Relaxed crystal structures

Rb3(CO3)F (R-3c), relaxed in PBE:
{"group": "R-3c", "cell": {"a": 8.001, "c": 17.31}, "sites": [["Rb", "18e", 0.419, 0, 0.25], ["C", "6a", 0, 0, 0.25], ["O", "18e", 0.8367, 0, 0.25], ["F", "6b", 0, 0, 0]]}

B7O9F3 (R3), relaxed in PBE:
{"group": "R3", "cell": {"a": 10.358, "c": 13.899}, "sites": [["B", "3a", 0, 0, 0], ["B", "9b", 0.7385, 0.9666, 0.0119], ["B", "9b", 0.7791, 0.0544, 0.185], ["O", "9b", 0.8477, 0.9304, -0.0027], ["O", "9b", 0.7041, 0.9988, 0.1009], ["O", "9b", 0.6524, 0.9636, 0.9363], ["F", "9b", 0.9285, 0.142, 0.1855]]}

CO2 (I-42d), relaxed in PBE:
{"group": "I-42d", "cell": {"a": 3.965, "c": 5.981}, "sites": [["C", "4a", 0, 0, 0], ["O", "8d", 0.1644, 0.25, 0.125]]}

CH2O2 (Pna21), relaxed in PBE:
{"group": "Pna2_1", "cell": {"a": 11.285, "b": 4.215, "c": 5.263}, "sites": [["C", "4a", 0.1673, 0.503, 0], ["O", "4a", 0.1055, 0.3327, 0.8396], ["O", "4a", 0.2759, 0.5381, 0.9895], ["H", "4a", 0.1592, 0.2279, 0.7048], ["H", "4a", 0.112, 0.6148, 0.1477]]}

B7O9F3 (C2), relaxed in PBE:
{"group": "C2", "cell": {"a": 13.797, "b": 9.461, "c": 8.984, "beta": 114.61}, "sites": [["B", "4c", 0.0721, 0.0184, 0.9494], ["B", "4c", 0.3997, 0.3077, 0.1997], ["B", "4c", 0.227, 0.177, 0.1025], ["B", "2b", 0, 0.8374, 0.5], ["O", "2a", 0, 0.0763, 0], ["O", "4c", 0.0441, 0.9019, 0.85], ["O", "4c", 0.1687, 0.083, 0.9834], ["O", "4c", 0.3092, 0.2459, 0.0858], ["O", "4c", 0.4403, 0.2643, 0.3606], ["F", "4c", 0.2046, 0.2024, 0.2315], ["F", "2b", 0, 0.9793, 0.5]]}
